Relaxed structures from a DFT study of C on O's site next to Ti on Hf's site in HfO2 (Pca21); at a 4-fold site of O

They can include metastable forms, forms that only their symmetry keeps from distorting, and reference structures, such as a clean host or a free molecule. Many lattices were held, and may come from another functional. Learned potentials proposed many of the starting structures, and made any amorphous part.

A supercell with the defect (1 C, 31 Hf, 63 O and 1 Ti atoms, charge -2), relaxed in r2SCAN:
96
Lattice="10.4922 0 0 0 5.0301 10.1176 5.2461 -10.0602 0" pbc="T T T"
Hf 5.415 -8.888 0.001
O 6.639 -0.19 1.235
O 6.65 -5.232 1.328
O 11.89 -5.233 1.26
O 4.024 -4.851 1.275
O 9.261 -4.83 1.266
O 1.399 -0.216 1.274
O 4.017 0.191 1.255
O 9.269 0.196 1.266
O 5.925 -7.908 1.848
O 11.18 -7.897 1.803
O 13.816 -7.196 1.828
O 5.958 -2.86 1.83
O 11.186 -2.878 1.826
O 3.317 -2.175 1.803
O 8.562 -2.153 1.833
O 8.561 -7.195 1.865
Hf 10.301 -6.209 2.534
Hf 12.942 -3.872 2.533
Hf 7.682 -3.849 2.546
Hf 5.07 -1.18 2.506
Hf 10.329 -1.171 2.526
Hf 2.443 1.169 2.531
Hf 7.688 1.167 2.511
Hf 5.075 -6.189 2.554
O 6.465 -0.199 3.74
O 6.445 -5.204 3.841
O 11.698 -5.22 3.79
O 3.825 -4.843 3.813
O 9.08 -4.829 3.799
O 1.215 -0.187 3.798
O 3.846 0.199 3.797
O 9.089 0.205 3.785
O 12.414 -7.89 4.308
O 12.418 -2.857 4.335
O 4.556 -2.167 4.315
O 9.807 -2.162 4.338
O 7.173 -7.89 4.359
O 9.792 -7.179 4.361
O 15.045 -7.195 4.366
O 7.175 -2.864 4.376
Hf 8.046 -1.159 5.048
Hf 8.04 -6.188 5.074
Hf 13.285 -6.227 5.086
Hf 10.669 -3.856 5.061
Hf 5.414 -3.812 5.127
Hf 2.836 -1.189 5.099
Hf 5.417 1.149 5.056
Hf 10.672 1.167 5.063
O 6.684 -0.141 6.208
O 11.917 -5.196 6.314
O 9.283 -4.838 6.322
O 14.54 -4.848 6.337
O 11.911 -0.191 6.321
O 9.296 0.174 6.312
O 6.661 -5.189 6.354
O 4.061 0.197 6.357
O 3.291 -2.203 6.823
O 5.969 2.213 6.815
O 11.177 -2.869 6.879
O 5.937 -2.795 6.938
O 8.578 -2.163 6.862
O 0.713 2.157 6.881
O 3.313 2.869 6.877
O 8.577 2.868 6.89
Hf 10.325 -6.207 7.583
Hf 15.559 -6.226 7.599
Hf 7.675 -3.813 7.62
Hf 12.965 -3.839 7.585
Hf 10.329 -1.166 7.585
Hf 2.487 1.145 7.583
Hf 7.648 1.097 7.599
Ti 5.157 -1.094 7.721
O 11.696 -5.222 8.841
O 9.085 -4.839 8.844
C 6.447 -0.297 8.8
O 11.732 -0.215 8.847
O 9.157 0.234 8.847
O 6.458 -5.242 8.861
O 14.324 -4.853 8.853
O 3.815 0.165 8.863
O 12.398 -2.876 9.409
O 4.509 -2.213 9.394
O 9.78 -2.164 9.383
O 1.924 2.149 9.406
O 7.156 2.196 9.4
O 4.529 2.85 9.372
O 9.807 2.875 9.438
O 7.212 -2.951 9.506
Hf 10.647 -3.861 10.096
Hf 13.302 -1.191 10.111
Hf 8.019 -1.139 10.091
Hf 5.43 1.114 10.081
Hf 10.673 1.154 10.11
Hf 2.795 3.85 10.101
Hf 8.034 3.852 10.111

A supercell with the defect (1 C, 31 Hf, 63 O and 1 Ti atoms, charge -2), relaxed in HSE06:
96
Lattice="10.4922 0 0 0 5.0301 10.1176 5.2461 -10.0602 0" pbc="T T T"
Hf 5.414 -8.886 0.011
Hf 13.296 -6.226 0.005
Hf 8.033 -1.183 0.002
O 6.65 -0.179 1.236
O 6.661 -5.221 1.332
O 11.902 -5.222 1.262
O 4.035 -4.861 1.278
O 9.273 -4.842 1.269
O 1.409 -0.205 1.277
O 4.028 0.18 1.258
O 9.28 0.184 1.27
O 5.931 -7.897 1.837
O 11.187 -7.885 1.787
O 13.823 -7.208 1.814
O 11.192 -2.866 1.811
O 5.965 -2.848 1.819
O 3.322 -2.184 1.792
O 8.569 -2.164 1.822
O 8.567 -7.206 1.854
Hf 10.298 -6.215 2.541
Hf 12.94 -3.868 2.539
Hf 5.069 -1.183 2.513
Hf 10.329 -1.175 2.532
Hf 2.442 1.174 2.54
Hf 7.686 1.17 2.52
Hf 5.075 -6.19 2.562
Hf 7.678 -3.844 2.554
O 6.448 -0.186 3.74
O 6.429 -5.19 3.847
O 11.68 -5.206 3.79
O 3.805 -4.86 3.812
O 9.063 -4.84 3.802
O 1.198 -0.173 3.799
O 3.833 0.189 3.803
O 9.074 0.194 3.789
O 7.165 -7.878 4.347
O 12.403 -7.874 4.293
O 12.406 -2.845 4.319
O 4.547 -2.18 4.301
O 9.8 -2.174 4.325
O 9.784 -7.19 4.35
O 15.037 -7.208 4.353
O 7.166 -2.851 4.367
Hf 8.039 -6.19 5.081
Hf 13.287 -6.232 5.09
Hf 10.668 -3.853 5.066
Hf 5.416 -3.801 5.145
Hf 2.838 -1.198 5.106
Hf 8.05 -1.161 5.057
Hf 5.417 1.15 5.069
Hf 10.673 1.172 5.07
O 6.718 -0.108 6.198
O 11.931 -5.187 6.313
O 9.298 -4.852 6.322
O 14.556 -4.863 6.338
O 11.93 -0.181 6.324
O 9.321 0.159 6.317
O 6.678 -5.175 6.359
O 4.08 0.176 6.368
O 3.293 -2.233 6.798
O 5.976 2.224 6.809
O 11.182 -2.862 6.868
O 5.945 -2.781 6.931
O 8.586 -2.172 6.854
O 0.724 2.168 6.87
O 3.323 2.855 6.864
O 8.589 2.857 6.875
Hf 10.323 -6.212 7.59
Hf 15.56 -6.23 7.606
Hf 7.673 -3.805 7.631
Hf 12.963 -3.844 7.59
Hf 10.333 -1.173 7.594
Hf 2.49 1.147 7.589
Hf 7.651 1.102 7.607
Ti 5.149 -1.099 7.762
O 11.682 -5.215 8.844
O 9.071 -4.85 8.848
C 6.438 -0.29 8.799
O 6.444 -5.232 8.867
O 14.311 -4.864 8.856
O 11.722 -0.206 8.851
O 3.805 0.152 8.87
O 9.147 0.223 8.852
O 12.389 -2.866 9.395
O 4.501 -2.221 9.381
O 9.769 -2.176 9.373
O 1.915 2.159 9.393
O 7.148 2.203 9.393
O 4.519 2.839 9.361
O 9.797 2.863 9.426
O 7.2 -2.941 9.497
Hf 10.646 -3.859 10.102
Hf 8.018 -1.14 10.097
Hf 5.428 1.118 10.087
Hf 10.671 1.156 10.116
Hf 2.792 3.846 10.109

A supercell with the defect (1 C, 31 Hf, 63 O and 1 Ti atoms, charge -2), relaxed in PBEsol:
96
Lattice="10.4922 0 0 0 5.0301 10.1176 5.2461 -10.0602 0" pbc="T T T"
O 6.637 -0.192 1.239
O 6.647 -5.234 1.329
O 11.889 -5.236 1.264
O 4.022 -4.848 1.278
O 9.26 -4.828 1.271
O 1.397 -0.218 1.279
O 4.016 0.193 1.26
O 9.267 0.198 1.27
O 5.925 -7.91 1.847
O 11.18 -7.899 1.801
O 13.818 -7.195 1.825
O 5.959 -2.862 1.826
O 11.187 -2.88 1.826
O 3.317 -2.173 1.803
O 8.562 -2.152 1.83
O 8.561 -7.193 1.863
Hf 10.3 -6.208 2.532
Hf 12.941 -3.874 2.531
Hf 7.681 -3.85 2.543
Hf 5.069 -1.181 2.503
Hf 10.328 -1.17 2.523
Hf 2.441 1.169 2.529
Hf 7.688 1.166 2.508
Hf 5.074 -6.188 2.551
O 6.468 -0.201 3.745
O 6.447 -5.206 3.844
O 11.701 -5.223 3.796
O 3.827 -4.842 3.819
O 9.082 -4.827 3.804
O 1.217 -0.19 3.804
O 3.846 0.2 3.802
O 9.091 0.206 3.789
O 12.415 -7.893 4.308
O 12.419 -2.86 4.336
O 4.555 -2.166 4.313
O 9.806 -2.161 4.336
O 7.173 -7.892 4.357
O 9.792 -7.178 4.359
O 15.045 -7.193 4.364
O 7.174 -2.866 4.373
Hf 8.047 -1.158 5.046
Hf 8.041 -6.186 5.072
Hf 13.286 -6.227 5.086
Hf 10.67 -3.857 5.059
Hf 5.414 -3.814 5.124
Hf 2.836 -1.189 5.096
Hf 5.418 1.149 5.051
Hf 10.672 1.167 5.061
O 6.671 -0.153 6.217
O 11.915 -5.196 6.32
O 9.281 -4.835 6.328
O 14.538 -4.846 6.342
O 11.908 -0.191 6.325
O 9.29 0.177 6.316
O 6.659 -5.189 6.358
O 4.062 0.197 6.362
O 3.298 -2.195 6.828
O 5.97 2.21 6.81
O 11.18 -2.868 6.876
O 5.935 -2.793 6.936
O 8.579 -2.162 6.858
O 0.713 2.156 6.879
O 3.314 2.87 6.875
O 8.577 2.868 6.891
Hf 10.326 -6.208 7.582
Hf 15.557 -6.225 7.598
Hf 7.673 -3.812 7.619
Hf 12.965 -3.838 7.584
Hf 10.327 -1.165 7.583
Hf 2.486 1.145 7.581
Hf 7.642 1.091 7.598
Ti 5.154 -1.089 7.704
O 11.698 -5.222 8.846
O 9.087 -4.837 8.849
C 6.45 -0.302 8.802
O 6.46 -5.242 8.866
O 14.326 -4.85 8.858
O 11.735 -0.216 8.851
O 3.821 0.168 8.864
O 9.159 0.237 8.851
O 12.399 -2.878 9.408
O 4.512 -2.209 9.389
O 9.78 -2.163 9.378
O 1.924 2.148 9.403
O 7.152 2.197 9.393
O 4.529 2.851 9.37
O 9.807 2.877 9.438
O 7.211 -2.95 9.505
Hf 5.416 -3.856 10.116
Hf 10.648 -3.861 10.094
Hf 13.307 -1.19 10.107
Hf 8.023 -1.136 10.089
Hf 5.434 1.11 10.076
Hf 10.676 1.153 10.109
Hf 2.797 3.852 10.1
Hf 8.035 3.853 10.108

A supercell with the defect (1 C, 31 Hf, 63 O and 1 Ti atoms, charge -2), relaxed in RPBE:
96
Lattice="10.4922 0 0 0 5.0301 10.1176 5.2461 -10.0602 0" pbc="T T T"
O 6.622 -0.208 1.23
O 4.001 0.207 1.248
O 6.633 -5.25 1.315
O 11.875 -5.251 1.254
O 4.008 -4.834 1.266
O 9.244 -4.812 1.258
O 1.384 -0.234 1.266
O 9.252 0.212 1.258
O 11.163 -7.918 1.827
O 5.942 -2.882 1.846
O 3.302 -2.157 1.821
O 5.909 -7.93 1.87
O 8.545 -7.174 1.887
O 13.799 -7.174 1.85
O 11.171 -2.9 1.851
O 8.547 -2.134 1.851
Hf 5.073 -6.189 2.542
Hf 10.302 -6.203 2.522
Hf 7.683 -3.854 2.532
Hf 12.944 -3.876 2.523
Hf 5.069 -1.18 2.494
Hf 10.328 -1.168 2.515
Hf 2.442 1.165 2.519
Hf 7.689 1.164 2.499
O 6.486 -0.217 3.738
O 6.466 -5.223 3.829
O 11.721 -5.241 3.788
O 3.848 -4.825 3.809
O 9.101 -4.811 3.793
O 1.237 -0.208 3.794
O 3.862 0.212 3.786
O 9.108 0.221 3.777
O 4.57 -2.148 4.333
O 7.188 2.146 4.333
O 9.809 -7.16 4.38
O 15.062 -7.174 4.388
O 7.192 -2.886 4.392
O 12.437 -2.878 4.36
O 9.821 -2.141 4.36
O 1.944 2.148 4.38
Hf 8.043 -1.157 5.037
Hf 5.416 1.149 5.039
Hf 8.041 -6.185 5.063
Hf 13.285 -6.223 5.08
Hf 10.672 -3.858 5.052
Hf 5.414 -3.821 5.109
Hf 2.837 -1.183 5.092
Hf 10.672 1.163 5.051
O 6.632 -0.19 6.219
O 6.64 -5.206 6.345
O 11.898 -5.209 6.312
O 9.261 -4.816 6.318
O 14.52 -4.828 6.33
O 11.886 -0.207 6.314
O 4.037 0.225 6.34
O 9.264 0.196 6.304
O 5.954 2.191 6.828
O 11.167 -2.883 6.899
O 3.29 -2.161 6.862
O 8.564 -2.144 6.878
O 0.694 2.137 6.9
O 3.295 2.893 6.899
O 8.556 2.887 6.915
O 5.921 -2.812 6.952
Hf 10.326 -6.203 7.572
Hf 15.556 -6.222 7.588
Hf 7.672 -3.817 7.607
Hf 12.968 -3.831 7.577
Hf 10.323 -1.159 7.574
Hf 2.483 1.144 7.572
Hf 7.638 1.085 7.588
Ti 5.175 -1.08 7.679
O 11.716 -5.236 8.836
O 9.104 -4.821 8.836
O 14.343 -4.834 8.846
C 6.46 -0.311 8.794
O 11.749 -0.229 8.841
O 3.837 0.181 8.846
O 9.17 0.252 8.837
O 6.477 -5.256 8.851
O 12.417 -2.895 9.433
O 4.529 -2.193 9.418
O 9.8 -2.143 9.401
O 1.942 2.131 9.426
O 7.173 2.175 9.416
O 4.549 2.868 9.39
O 7.23 -2.966 9.523
O 9.826 2.896 9.46
Hf 5.416 -3.858 10.106
Hf 10.649 -3.862 10.086
Hf 13.312 -1.185 10.094
Hf 8.02 -1.136 10.079
Hf 5.436 1.105 10.066
Hf 10.676 1.153 10.103
Hf 2.8 3.855 10.089
Hf 8.035 3.856 10.098
